Relaxed point defects in Bi7Ta3O18 (P1)

Each is one defect in a periodic cell, named by the atoms that it adds and removes. Nearby atoms may have rearranged, and its site needn't be the most stable one. Unless it was free, the lattice is the bulk crystal's, which may come from another functional.

One interstitial Cl atom (Bi28ClO72Ta12, charge +1), loosely relaxed in r2SCAN:
113
Lattice="-6.6454 -7.6149 0.0366 -6.665 7.6111 0.0318 1.1453 3.7917 -16.2097" pbc="T T T"
Bi 1.142 3.79 -16.198
Bi -5.47 3.782 -16.148
Bi -2.369 5.71 -16.076
Bi -2.389 1.847 -16.036
Bi -9.018 1.891 -15.97
Bi -9.042 5.662 -15.963
O -4.503 1.637 -15.262
O -1.233 3.86 -15.262
O -7.398 7.548 -15.31
O -4.489 -1.657 -15.243
O -7.308 0.009 -15.196
O -4.482 5.975 -15.248
O -4.442 9.161 -15.24
O -7.932 3.782 -15.068
O -2.416 1.545 -13.768
O -9.068 5.957 -13.682
O -2.383 6.015 -13.75
O -9.045 1.611 -13.625
O -10.726 3.782 -13.585
O -4.007 3.794 -13.649
Ta -11.071 1.884 -13.16
Ta -4.375 1.891 -13.174
Bi -1.367 3.949 -13.168
Ta -4.406 5.695 -13.167
Bi -7.554 7.563 -13.237
O -6.325 9.832 -13.236
Ta -4.394 -1.935 -13.137
Bi -7.499 0.018 -13.139
O -6.294 -2.243 -13.006
O -4.802 -0.014 -12.973
O -6.275 2.243 -13.014
Bi -7.925 3.762 -12.972
O -6.272 5.296 -13.016
O -4.82 7.586 -12.952
O -3.786 -2.176 -11.362
O -3.739 2.123 -11.39
O -3.705 5.469 -11.4
O -10.553 2.109 -11.308
Cl -0.635 2.059 -11.158
O -2.823 -0.008 -9.881
O -9.501 -0.009 -9.74
O -7.933 -2.23 -9.597
O -1.288 2.201 -9.602
O -8.044 2.289 -9.627
Bi -6.3 3.804 -9.596
O -7.979 5.284 -9.646
Bi -6.055 -3.514 -9.496
Ta -3.163 -1.849 -9.466
Ta -9.901 1.88 -9.479
Ta -3.193 5.69 -9.478
Bi -6.795 -0.018 -9.441
Ta -3.412 1.817 -9.446
Bi -6.617 7.454 -9.372
O -5.195 -1.527 -9.097
O -5.245 1.55 -9.076
O -10.328 3.817 -9.052
O -3.536 3.753 -9.131
O -5.197 5.873 -9.113
O -11.846 1.505 -8.881
O -2.916 1.558 -7.571
O -9.714 -1.606 -7.477
O -2.984 -1.565 -7.537
O -6.414 3.74 -7.51
O -6.332 -3.809 -7.43
O -6.954 0.055 -7.372
O -9.749 1.616 -7.42
O -6.816 7.553 -7.28
Bi -8.716 3.813 -6.692
Bi -2.053 3.754 -6.71
Bi -11.939 1.836 -6.592
Bi -8.818 -0.067 -6.159
Bi -2.148 0.001 -6.172
Bi -5.542 1.933 -6.215
Bi -5.446 5.604 -6.208
Bi -5.447 -2.013 -6.115
O -4.107 3.754 -5.737
O -10.721 3.818 -5.646
O -11.084 -0.058 -5.408
O -4.379 -0.006 -5.398
O -7.682 2.269 -5.364
O -7.752 -2.261 -5.344
O -1.231 2.26 -5.286
O -7.757 5.348 -5.337
O -5.576 5.374 -3.858
O -5.585 -2.283 -3.832
O -7.166 -0.015 -3.843
O -0.529 -0.002 -3.807
O -5.561 2.202 -3.827
O -5.59 -5.411 -3.59
Ta -0.909 1.887 -3.366
Bi -4.007 3.787 -3.353
Bi -4.049 -3.864 -3.325
Ta -7.584 -1.898 -3.312
O -9.452 1.511 -3.253
Ta -7.563 1.858 -3.341
Ta -7.587 5.703 -3.334
O -9.455 -1.534 -3.184
O -2.788 -1.539 -3.19
Bi -11.164 0.002 -3.219
Bi -4.444 0.015 -3.2
O -2.831 1.53 -3.082
O -7.842 -3.803 -2.86
O -7.815 3.783 -2.899
O -7.071 -1.543 -1.482
O -7.082 1.55 -1.489
O -7.071 6.017 -1.475
O -7.199 -6.05 -1.378
O -4.469 3.843 -1.141
O -4.438 -3.789 -1.046
O -11.2 -0.036 -0.612
O -4.559 0.02 -0.636
Bi -6.612 -3.849 -0.385
Bi -6.608 3.797 -0.425

One interstitial Cl atom (Bi28ClO72Ta12, atomic moments summing to 0.9 μB), loosely relaxed in r2SCAN:
113
Lattice="-6.6454 -7.6149 0.0366 -6.665 7.6111 0.0318 1.1453 3.7917 -16.2097" pbc="T T T"
Bi -5.713 3.77 -16.125
Bi -9.107 1.828 -15.877
Bi -2.49 1.97 -15.815
Bi -2.528 5.612 -15.838
Bi -9.052 5.685 -15.808
O -4.54 -1.618 -15.186
O -7.412 -0.038 -15.158
O -4.583 9.23 -15.187
O -4.641 1.558 -15.115
O -4.681 5.962 -15.126
O -7.42 7.631 -15.092
O -8.098 3.841 -14.92
O -1.439 3.775 -14.873
O -9.164 1.57 -13.615
O -9.169 6.01 -13.563
O -2.545 5.993 -13.576
O -2.54 1.602 -13.509
O -10.845 3.795 -13.536
O -4.238 3.783 -13.539
Ta -4.533 -1.928 -13.105
Bi -7.658 -0.03 -13.087
Ta -11.196 1.902 -13.077
Ta -4.573 1.893 -13.087
Ta -4.575 5.681 -13.075
Bi -7.669 7.629 -13.035
O -6.408 -2.29 -12.89
O -4.973 -0.025 -12.852
O -6.455 2.249 -12.88
O 0.243 2.26 -12.891
O -4.968 7.605 -12.871
Bi -8.101 3.783 -12.822
Bi -1.416 3.797 -12.804
O -6.442 5.319 -12.794
O -3.855 -2.158 -11.326
O -10.47 2.134 -11.326
O -3.939 2.142 -11.275
O -3.852 5.434 -11.317
O -9.432 -0.013 -9.797
O -2.815 -0.007 -9.819
O -7.949 2.32 -9.76
Bi -6.173 -3.81 -9.662
O -7.938 -2.309 -9.706
O -1.313 2.305 -9.747
Bi -6.216 3.851 -9.677
O -7.966 5.293 -9.679
Ta -3.154 -1.901 -9.485
Bi -6.611 -0.041 -9.503
Ta -9.79 1.888 -9.469
Ta -3.151 1.894 -9.506
Ta -3.165 5.716 -9.482
Bi -6.564 7.615 -9.477
O -10.234 3.794 -9.056
O -5.178 5.995 -9.052
O -5.192 -1.638 -9.006
O -11.809 1.599 -9.019
O -5.188 1.573 -8.959
O -3.562 3.8 -9.043
O -6.326 -3.825 -7.571
O -6.356 3.75 -7.579
O -9.59 -1.587 -7.478
O -3.021 -1.593 -7.506
O -9.564 1.579 -7.504
O -3.029 1.58 -7.498
O -6.84 -0.003 -7.41
O -6.866 7.691 -7.398
Bi -5.277 1.876 -6.662
Bi -8.585 3.765 -6.684
Bi -1.968 3.839 -6.747
Bi -5.321 -1.954 -6.471
Bi -12.048 1.908 -6.405
Bi -5.326 5.6 -6.324
Bi -8.743 -0.001 -6.182
Bi -2.076 -0.024 -6.215
O -3.986 3.771 -5.695
O -10.637 3.845 -5.623
O -4.411 -0.029 -5.512
O -0.87 2.245 -5.526
O -7.542 5.371 -5.489
O -7.646 -2.246 -5.38
O -11.028 -0.032 -5.434
O -7.643 2.276 -5.321
O -5.465 -5.384 -3.967
O -5.486 5.329 -3.987
O -7.151 7.597 -3.868
O -5.504 -2.19 -3.785
O -7.03 0.007 -3.751
O -2.713 1.653 -3.663
O -2.718 -1.829 -3.618
O -5.486 2.15 -3.558
Ta -0.798 1.918 -3.508
Bi -4.035 -3.733 -3.395
Ta -7.518 -1.885 -3.371
Bi -4.438 0.023 -3.371
Bi -3.995 3.731 -3.358
Ta -7.407 5.677 -3.447
O -9.379 -1.464 -3.31
O -9.425 1.585 -3.29
Ta -7.494 1.902 -3.346
Bi -11.042 0.057 -3.247
O -7.76 -3.809 -2.978
O -7.684 3.8 -2.905
O -6.766 -5.949 -1.638
O -6.688 5.959 -1.644
O -7.175 -1.622 -1.453
Cl -2.364 -0.079 -1.447
O -7.283 1.564 -1.395
O -4.511 -3.674 -1.21
O -4.515 3.778 -0.987
O -11.144 0.018 -0.572
Bi -6.637 -3.807 -0.371
O -4.821 -0.014 -0.403
Bi -6.657 3.794 -0.348
Bi -13.253 0.002 -0.102

One interstitial Al atom (AlBi28O72Ta12, charge +3), loosely relaxed in r2SCAN:
113
Lattice="-6.6454 -7.6149 0.0366 -6.665 7.6111 0.0318 1.1453 3.7917 -16.2097" pbc="T T T"
Bi -12.081 3.745 -16.058
Bi -5.467 3.853 -16.07
Bi -8.946 1.881 -15.991
Bi -2.312 1.913 -15.971
Bi -8.907 5.661 -15.956
Bi -2.313 5.674 -16.017
O -4.436 -1.652 -15.27
O -4.455 9.212 -15.252
O -7.228 -0.03 -15.241
O -4.434 1.585 -15.249
O -4.462 5.972 -15.246
O -7.291 7.612 -15.205
O -7.851 3.775 -15.075
O -1.215 3.824 -15.117
O -9.01 1.568 -13.693
O -2.362 1.609 -13.67
O -9.01 5.98 -13.682
O -2.367 5.998 -13.72
O -10.672 3.782 -13.639
O -4.013 3.788 -13.636
Ta -4.367 -1.929 -13.201
Bi -7.502 -0.02 -13.17
Ta -11.039 1.88 -13.173
Ta -4.389 1.891 -13.167
Ta -4.377 5.686 -13.145
Bi -7.517 7.603 -13.145
O -6.238 -2.292 -13.013
O -4.764 -0.025 -12.985
O -6.266 2.242 -13.041
Bi -7.907 3.777 -12.976
Bi -1.261 3.803 -13.023
O -6.259 5.315 -13.001
O -4.801 7.597 -12.972
O -6.268 9.868 -13.038
O -3.71 -2.174 -11.405
O -10.38 2.134 -11.371
O -3.764 5.473 -11.363
O -3.85 2.113 -11.338
Bi -6.353 -3.767 -9.817
O -2.796 -0.007 -9.761
O -1.334 2.295 -9.805
O -7.961 -2.276 -9.748
O -9.399 -0.003 -9.719
O -7.93 2.249 -9.726
O -7.941 5.368 -9.676
Ta -3.189 -1.91 -9.562
Bi -6.721 0.088 -9.597
Bi -6.291 3.855 -9.616
Bi -6.666 7.513 -9.572
Ta -9.824 1.906 -9.539
Ta -3.164 1.9 -9.532
Ta -3.2 5.722 -9.475
O -5.192 -1.618 -9.158
O -11.811 1.544 -9.081
O -3.552 3.803 -9.057
O -5.194 5.981 -9.078
O -5.202 1.621 -8.968
O -10.157 3.795 -9.049
O -6.426 -3.851 -7.74
O -3.098 -1.614 -7.498
O -6.928 0.064 -7.498
O -9.703 1.599 -7.459
O -3.062 1.617 -7.475
O -6.624 3.751 -7.507
O -6.975 7.679 -7.499
O -9.595 -1.64 -7.448
Bi -5.338 -1.868 -6.821
Bi -12.034 1.811 -6.816
Bi -5.271 1.853 -6.654
Bi -2.068 3.835 -6.738
Bi -8.626 3.757 -6.59
Bi -2.15 -0.066 -6.234
Bi -8.803 0.032 -6.199
Bi -5.423 5.629 -6.183
O -4.128 3.798 -5.784
O -4.805 -3.767 -5.594
O -4.446 -0.066 -5.533
O -11.063 -0.014 -5.447
O -7.757 5.421 -5.372
O -7.811 2.22 -5.257
O -7.495 -2.475 -5.211
O -0.82 2.489 -5.25
Al -6.324 -3.796 -4.58
O -5.621 5.373 -3.875
O -0.534 0.031 -3.808
O -7.203 -0.034 -3.683
O -5.62 2.17 -3.532
O -5.715 -5.142 -3.396
O -5.745 -2.472 -3.377
O -2.911 1.502 -3.359
Bi -4.535 -0.049 -3.31
Ta -7.542 1.879 -3.283
Bi -4.065 3.756 -3.326
Ta -7.555 5.727 -3.303
O -9.575 -1.507 -3.237
O -2.797 -1.549 -3.227
Bi -11.143 0.082 -3.217
Ta -1.028 1.803 -3.204
Bi -3.827 -3.81 -3.119
Ta -7.7 -1.829 -3.114
O -9.518 1.573 -3.111
O -8.027 -3.819 -2.891
O -7.867 3.817 -2.887
O -7.071 6.063 -1.476
O -7.412 -6.111 -1.312
O -7.444 -1.547 -1.255
O -7.306 1.57 -1.338
O -4.395 3.823 -1.087
O -4.231 -3.793 -0.988
O -4.547 0.004 -0.706
O -11.167 -0.004 -0.641
Bi -6.568 3.778 -0.36
Bi -6.524 -3.817 -0.339

One interstitial Al atom (AlBi28O72Ta12, charge +1), loosely relaxed in r2SCAN:
113
Lattice="-6.6454 -7.6149 0.0366 -6.665 7.6111 0.0318 1.1453 3.7917 -16.2097" pbc="T T T"
Bi -8.955 1.899 -15.973
Bi -2.34 1.859 -15.995
Bi -12.118 3.731 -16.02
Bi -5.482 3.844 -16.044
Bi -8.971 5.72 -15.964
Bi -2.316 5.672 -15.991
O -4.509 -1.696 -15.237
O -7.243 -0.044 -15.211
O -4.511 1.641 -15.233
O -4.488 5.977 -15.223
O -7.269 7.598 -15.198
O -4.481 9.207 -15.221
O -1.18 3.855 -15.078
O -7.832 3.747 -15.033
O -9.035 1.564 -13.653
O -2.394 1.586 -13.692
O -9.051 6.013 -13.686
O -2.399 6.001 -13.679
O -10.689 3.78 -13.592
O -4.052 3.791 -13.618
Ta -4.386 -1.933 -13.16
Bi -7.519 -0.028 -13.152
Ta -11.043 1.877 -13.127
Ta -4.408 1.893 -13.147
Ta -4.409 5.69 -13.143
Bi -7.54 7.602 -13.143
O -4.803 -0.023 -12.988
O -6.289 2.237 -12.957
Bi -7.925 3.768 -12.959
Bi -1.27 3.797 -13.003
O -6.296 5.328 -12.991
O -6.284 9.865 -13.008
O -6.26 -2.291 -12.937
O -4.831 7.596 -12.944
O -3.712 -2.144 -11.382
O -3.821 2.098 -11.353
O -10.407 2.113 -11.333
O -3.826 5.474 -11.349
O -1.328 2.249 -9.89
Bi -6.35 -3.797 -9.818
O -7.977 -2.268 -9.833
O -2.8 -0.031 -9.751
O -9.454 0.008 -9.721
O -7.969 2.27 -9.683
Bi -6.28 3.814 -9.657
Bi -6.686 0.08 -9.591
O -7.972 5.322 -9.649
Bi -6.693 7.517 -9.589
Ta -3.194 -1.931 -9.503
Ta -9.846 1.917 -9.47
Ta -3.163 1.878 -9.501
Ta -3.177 5.723 -9.495
O -5.225 -1.589 -9.157
O -11.875 1.546 -9.087
O -10.305 3.794 -9.089
O -3.512 3.795 -9.075
O -5.197 1.605 -9.038
O -5.205 5.977 -9.041
O -6.559 -3.842 -7.754
O -6.328 3.779 -7.568
O -9.596 -1.614 -7.473
O -3.155 -1.627 -7.461
O -6.998 0.072 -7.514
O -2.948 1.597 -7.51
O -7.002 7.595 -7.507
O -9.797 1.607 -7.425
Bi -5.464 -1.828 -6.789
Bi -12.131 1.801 -6.779
Bi -2.105 3.798 -6.694
Bi -5.476 1.94 -6.568
Bi -5.465 5.615 -6.488
Bi -8.74 3.783 -6.294
Bi -2.221 -0.058 -6.226
Bi -8.873 0.036 -6.191
O -4.215 3.799 -5.691
O -4.975 -3.772 -5.607
O -4.475 -0.118 -5.503
O -11.121 0.044 -5.477
O -7.462 2.176 -5.35
O -7.502 5.431 -5.373
O -0.883 2.468 -5.277
O -7.53 -2.469 -5.238
Al -6.411 -3.806 -4.51
O -7.08 -0.041 -3.653
O -7.092 7.629 -3.685
Bi -10.224 3.787 -3.572
O -5.535 5.411 -3.549
O -5.757 -5.201 -3.432
O -5.777 -2.434 -3.39
O -2.73 -1.578 -3.448
O -9.513 -1.488 -3.391
O -9.39 1.543 -3.435
O -2.852 1.452 -3.45
O -5.525 2.161 -3.449
Bi -4.465 -0.097 -3.308
Bi -11.116 0.073 -3.285
Ta -7.44 1.861 -3.268
Bi -4.022 3.794 -3.335
Ta -7.448 5.73 -3.28
Ta -0.99 1.783 -3.157
Ta -7.649 -1.805 -3.094
O -7.971 -3.82 -2.937
O -7.801 3.796 -2.912
O -7.36 1.551 -1.35
O -7.298 6.044 -1.38
O -7.503 -6.111 -1.251
O -7.545 -1.526 -1.227
O -4.346 3.827 -1.028
O -4.258 -3.808 -0.729
O -4.57 0.006 -0.678
O -11.211 -0.029 -0.645
Bi -6.471 -3.823 -0.321
Bi -6.543 3.801 -0.344

One interstitial Al atom (AlBi28O72Ta12, charge +2, atomic moments summing to 0.7 μB), loosely relaxed in r2SCAN:
113
Lattice="-6.6454 -7.6149 0.0366 -6.665 7.6111 0.0318 1.1453 3.7917 -16.2097" pbc="T T T"
Bi -5.466 3.835 -16.058
Bi -8.957 1.888 -15.993
Bi -2.304 1.902 -15.989
Bi -12.113 3.736 -16.034
Bi -8.938 5.669 -15.958
Bi -2.317 5.681 -16.009
O -4.439 -1.642 -15.26
O -4.441 1.591 -15.251
O -7.222 -0.041 -15.247
O -4.481 5.962 -15.243
O -7.273 7.601 -15.209
O -4.474 9.219 -15.246
O -7.841 3.785 -15.064
O -1.19 3.814 -15.104
O -9.019 1.562 -13.686
O -2.365 1.599 -13.67
O -9.018 5.995 -13.672
O -2.382 6.003 -13.701
O -10.67 3.784 -13.618
O -4.026 3.788 -13.629
Ta -4.361 -1.928 -13.178
Bi -7.491 -0.025 -13.181
Ta -4.379 1.889 -13.154
Bi -7.515 7.601 -13.151
Ta -11.025 1.882 -13.142
Ta -4.386 5.687 -13.149
O -6.242 -2.287 -13.011
O -4.782 -0.023 -12.983
O -6.269 2.236 -13.036
Bi -7.899 3.776 -12.974
Bi -1.248 3.793 -13.016
O -6.272 5.325 -13.013
O -4.805 7.597 -12.972
O -6.263 9.866 -13.024
O -3.728 -2.153 -11.385
O -10.394 2.118 -11.346
O -3.848 2.103 -11.341
O -3.826 5.474 -11.345
O -1.334 2.248 -9.891
Bi -6.364 -3.806 -9.812
O -7.976 -2.269 -9.826
O -9.458 0.003 -9.708
O -2.808 -0.029 -9.742
O -7.968 2.256 -9.7
O -7.972 5.331 -9.677
Bi -6.683 0.082 -9.583
Bi -6.311 3.81 -9.626
Bi -6.687 7.513 -9.582
Ta -3.198 -1.932 -9.517
Ta -9.85 1.914 -9.483
Ta -3.169 1.88 -9.5
Ta -3.177 5.718 -9.493
O -5.216 -1.592 -9.142
O -11.866 1.548 -9.086
O -10.275 3.792 -9.07
O -5.201 1.61 -9
O -3.503 3.794 -9.045
O -5.207 5.967 -9.011
O -6.554 -3.847 -7.746
O -9.594 -1.634 -7.465
O -3.127 -1.643 -7.461
O -6.994 0.07 -7.502
O -2.943 1.615 -7.502
O -6.491 3.776 -7.528
O -7.002 7.59 -7.501
O -9.767 1.622 -7.423
Bi -5.431 -1.841 -6.786
Bi -12.103 1.814 -6.782
Bi -2.123 3.798 -6.703
Bi -5.492 1.929 -6.561
Bi -5.479 5.636 -6.488
Bi -8.745 3.789 -6.305
Bi -2.215 -0.051 -6.237
Bi -8.869 0.027 -6.201
O -4.224 3.808 -5.714
O -4.913 -3.786 -5.61
O -4.48 -0.089 -5.512
O -11.128 0.013 -5.481
O -7.548 5.441 -5.352
O -7.521 2.158 -5.339
O -0.852 2.461 -5.253
O -7.499 -2.467 -5.212
Al -6.384 -3.81 -4.547
O -7.113 -0.042 -3.658
O -7.127 7.633 -3.679
O -5.571 2.18 -3.452
O -5.576 5.406 -3.528
O -5.724 -5.164 -3.395
O -5.732 -2.469 -3.375
O -2.788 -1.594 -3.361
O -2.868 1.466 -3.402
O -9.524 -1.491 -3.332
Bi -4.496 -0.068 -3.313
Bi -11.148 0.054 -3.283
O -9.446 1.567 -3.348
Ta -7.499 1.868 -3.261
Bi -4.062 3.796 -3.335
Ta -7.504 5.724 -3.269
Bi -3.786 -3.813 -3.223
Ta -1.015 1.792 -3.165
Ta -7.669 -1.812 -3.112
O -7.971 -3.817 -2.93
O -7.854 3.797 -2.912
O -7.316 6.054 -1.364
O -7.477 -6.085 -1.259
O -7.361 1.539 -1.341
O -7.487 -1.555 -1.244
O -4.194 -3.8 -0.999
O -4.341 3.817 -1.023
O -11.196 -0.015 -0.657
O -4.547 -0.005 -0.69
Bi -6.495 -3.814 -0.335
Bi -6.551 3.796 -0.341

One interstitial S atom (Bi28O72STa12, charge -2), loosely relaxed in r2SCAN:
113
Lattice="-6.6454 -7.6149 0.0366 -6.665 7.6111 0.0318 1.1453 3.7917 -16.2097" pbc="T T T"
Bi -5.618 3.819 -16.149
Bi -9.105 1.899 -15.865
Bi -2.459 5.635 -15.906
Bi -9.112 5.706 -15.867
Bi -2.487 1.876 -15.799
O -4.616 5.976 -15.172
O -4.57 9.237 -15.182
O -4.562 -1.573 -15.142
O -7.446 0.008 -15.111
O -4.779 1.569 -15.058
O -7.396 7.743 -15.08
O -1.367 3.715 -14.931
O -8.037 3.797 -14.937
O -2.516 5.967 -13.656
O -9.161 1.599 -13.606
O -4.234 3.772 -13.573
O -9.157 6.016 -13.584
O -10.839 3.799 -13.524
O -2.576 1.559 -13.401
Ta -4.533 -1.923 -13.114
Bi -7.676 -0.009 -13.053
Ta -11.195 1.911 -13.075
Ta -4.598 1.889 -13.057
Ta -4.538 5.678 -13.1
Bi -7.669 7.621 -13.019
O -6.402 -2.297 -12.872
Bi -1.406 3.79 -12.856
O -4.922 7.6 -12.9
O -6.421 9.859 -12.852
O -4.998 -0.025 -12.802
O -6.481 2.246 -12.786
Bi -8.094 3.805 -12.841
O -6.411 5.323 -12.848
O -3.796 -2.147 -11.352
O -3.784 5.446 -11.375
O -10.494 2.139 -11.322
O -3.997 2.189 -11.236
O -9.449 0.01 -9.829
O -2.841 0.016 -9.797
O -7.946 -2.294 -9.707
O -7.982 2.347 -9.741
O -1.342 2.328 -9.713
Bi -6.239 3.863 -9.674
O -7.986 5.318 -9.678
Bi -6.176 -3.763 -9.636
Ta -3.185 -1.88 -9.483
Bi -6.627 -0.034 -9.491
Ta -9.813 1.897 -9.463
Ta -3.182 1.919 -9.484
Ta -3.174 5.738 -9.483
Bi -6.603 7.635 -9.457
O -5.184 6.017 -9.153
O -5.206 -1.628 -9.095
O -10.262 3.809 -9.069
O -3.603 3.838 -9.063
O -11.825 1.61 -9
O -5.216 1.576 -8.951
O -6.38 3.793 -7.59
O -6.32 -3.817 -7.549
O -3.04 -1.614 -7.495
O -9.592 -1.544 -7.513
O -9.595 1.591 -7.505
O -3.091 1.651 -7.486
O -6.86 0.019 -7.409
O -6.815 7.632 -7.38
Bi -8.631 3.771 -6.692
Bi -1.973 3.816 -6.743
Bi -5.25 1.858 -6.645
Bi -12.063 1.901 -6.394
Bi -5.334 5.626 -6.34
Bi -5.328 -2.013 -6.239
Bi -8.738 0.017 -6.174
Bi -2.117 -0.148 -6.131
O -10.696 3.769 -5.652
O -3.944 3.767 -5.661
O -4.445 0.032 -5.525
O -0.882 2.326 -5.471
O -7.476 5.393 -5.539
O -7.661 -2.233 -5.362
O -11.004 -0.01 -5.399
O -7.782 2.273 -5.307
O -2.681 -1.475 -4.217
O -5.475 5.361 -4.048
O -7.05 7.655 -3.909
O -5.46 -5.366 -3.811
O -5.496 -2.186 -3.832
O -7.141 0.035 -3.776
O -5.55 2.247 -3.6
O -2.708 1.595 -3.501
Ta -0.801 1.935 -3.471
Ta -7.419 5.738 -3.472
Ta -7.509 -1.869 -3.352
Ta -7.491 1.908 -3.361
Bi -4.03 3.755 -3.37
Bi -3.973 -3.847 -3.322
Bi -4.24 -0.091 -3.311
O -9.38 -1.5 -3.219
Bi -11.07 -0.001 -3.198
O -9.438 1.607 -3.147
O -7.753 -3.788 -2.956
O -7.768 3.885 -2.996
O -6.239 5.998 -1.783
S -2.261 -1.093 -1.655
O -7.015 -6.018 -1.563
O -7.064 -1.577 -1.47
O -7.227 1.652 -1.393
O -4.562 -3.821 -1.049
O -4.482 3.693 -0.937
O -4.714 0.022 -0.463
O -11.175 0.094 -0.512
Bi -6.617 3.806 -0.381
Bi -6.67 -3.807 -0.325
Bi -6.73 7.478 -0.22

One interstitial S atom (Bi28O72STa12), loosely relaxed in r2SCAN:
113
Lattice="-6.6454 -7.6149 0.0366 -6.665 7.6111 0.0318 1.1453 3.7917 -16.2097" pbc="T T T"
Bi -5.519 11.393 -16.153
Bi -5.491 3.793 -16.141
Bi -9.01 1.883 -15.99
Bi -2.385 1.861 -16.037
Bi -2.366 5.688 -16.045
Bi -9.028 5.677 -15.939
O -4.512 1.612 -15.25
O -1.229 3.838 -15.294
O -4.52 5.957 -15.252
O -7.42 7.62 -15.335
O -4.42 9.158 -15.26
O -4.49 -1.66 -15.233
O -7.303 -0.007 -15.192
O -7.928 3.803 -15.056
O -2.418 1.592 -13.766
O -2.421 6.049 -13.767
O -9.061 5.98 -13.669
O -9.051 1.602 -13.637
O -10.699 3.782 -13.58
O -4.032 3.79 -13.65
O -6.302 9.837 -13.375
Ta -11.054 1.882 -13.165
Ta -4.418 1.894 -13.178
Ta -4.401 5.688 -13.159
Bi -7.531 7.643 -13.217
Ta -4.397 -1.933 -13.133
Bi -7.543 -0.016 -13.144
Bi -1.327 3.833 -13.132
O -6.283 -2.265 -12.984
O -4.798 -0.016 -12.961
O -6.298 2.25 -13.016
Bi -7.942 3.799 -12.964
O -6.266 5.291 -12.967
O -4.821 7.592 -12.957
O -3.778 -2.185 -11.36
O -3.818 2.125 -11.37
O -3.685 5.469 -11.403
O -10.526 2.111 -11.312
S -0.616 2.052 -11.142
O -2.844 -0.005 -9.868
O -9.482 -0.001 -9.745
O -8.032 2.304 -9.652
O -7.985 5.277 -9.683
O -7.926 -2.216 -9.595
O -1.329 2.223 -9.613
Bi -6.293 3.835 -9.636
Bi -6.084 -3.571 -9.499
Ta -3.171 -1.86 -9.467
Bi -6.756 -0.031 -9.466
Ta -3.379 1.831 -9.457
Ta -9.879 1.886 -9.483
Ta -3.197 5.702 -9.474
Bi -6.643 7.51 -9.377
O -5.201 5.907 -9.158
O -5.184 -1.532 -9.097
O -3.542 3.772 -9.123
O -5.233 1.563 -9.011
O -10.32 3.812 -9.042
O -11.833 1.513 -8.86
O -9.713 -1.591 -7.478
O -2.949 -1.571 -7.54
O -2.965 1.563 -7.542
O -6.405 3.74 -7.549
O -6.357 -3.856 -7.398
O -6.95 0.077 -7.394
O -9.723 1.613 -7.42
O -6.814 7.628 -7.244
Bi -2.058 3.749 -6.701
Bi -8.708 3.813 -6.692
Bi -11.955 1.817 -6.587
Bi -5.527 1.902 -6.39
Bi -8.819 -0.059 -6.16
Bi -2.152 0.009 -6.164
Bi -5.448 5.59 -6.181
Bi -5.447 -2.038 -6.107
O -4.129 3.75 -5.737
O -10.692 3.846 -5.637
O -11.062 -0.095 -5.399
O -4.405 -0.023 -5.412
O -7.621 2.273 -5.374
O -7.771 -2.259 -5.333
O -1.239 2.255 -5.282
O -7.745 5.347 -5.337
O -5.57 5.363 -3.852
O -5.592 -2.303 -3.841
O -7.15 -0.022 -3.82
O -0.521 -0.008 -3.812
O -5.55 2.178 -3.703
O -5.587 -5.414 -3.607
Ta -0.902 1.879 -3.357
Bi -4.039 -3.872 -3.322
Ta -7.585 -1.906 -3.302
O -9.451 1.517 -3.333
Ta -7.54 1.859 -3.349
Bi -4.016 3.757 -3.348
Ta -7.589 5.702 -3.328
O -2.784 -1.549 -3.196
Bi -11.143 0.008 -3.21
Bi -4.463 0.028 -3.212
O -9.445 -1.523 -3.149
O -2.824 1.515 -3.089
O -7.838 -3.813 -2.855
O -7.818 3.781 -2.903
O -7.055 -1.561 -1.477
O -7.201 1.534 -1.458
O -7.076 6.014 -1.47
O -7.186 -6.067 -1.383
O -4.447 -3.805 -1.053
O -4.454 3.865 -1.136
O -11.187 -0.034 -0.61
O -4.588 0.04 -0.646
Bi -6.607 -3.845 -0.375
Bi -6.612 3.797 -0.416
